Relaxed crystal structures

AgZnInTe3 (Cm), relaxed in HSE06+D3:
{"group": "Cm", "cell": {"a": 14.679, "b": 4.404, "c": 6.305, "beta": 115.53}, "sites": [["Ag", "2a", 0, 0, 0], ["Zn", "2a", 0.3385, 0, 0.3399], ["In", "2a", 0.668, 0, 0.6558], ["Te", "2a", 0.1743, 0, 0.9354], ["Te", "2a", 0.4944, 0, 0.25], ["Te", "2a", 0.8366, 0, 0.5672]]}

AgZnInTe3 (C2221), relaxed in HSE06+D3:
{"group": "C222_1", "cell": {"a": 18.736, "b": 6.278, "c": 6.25}, "sites": [["Ag", "4a", 0.0894, 0, 0], ["In", "4a", 0.4153, 0, 0], ["Zn", "4a", 0.7484, 0, 0], ["Te", "4b", 0, 0.2398, 0.25], ["Te", "8c", 0.1736, 0.7514, 0.2528]]}
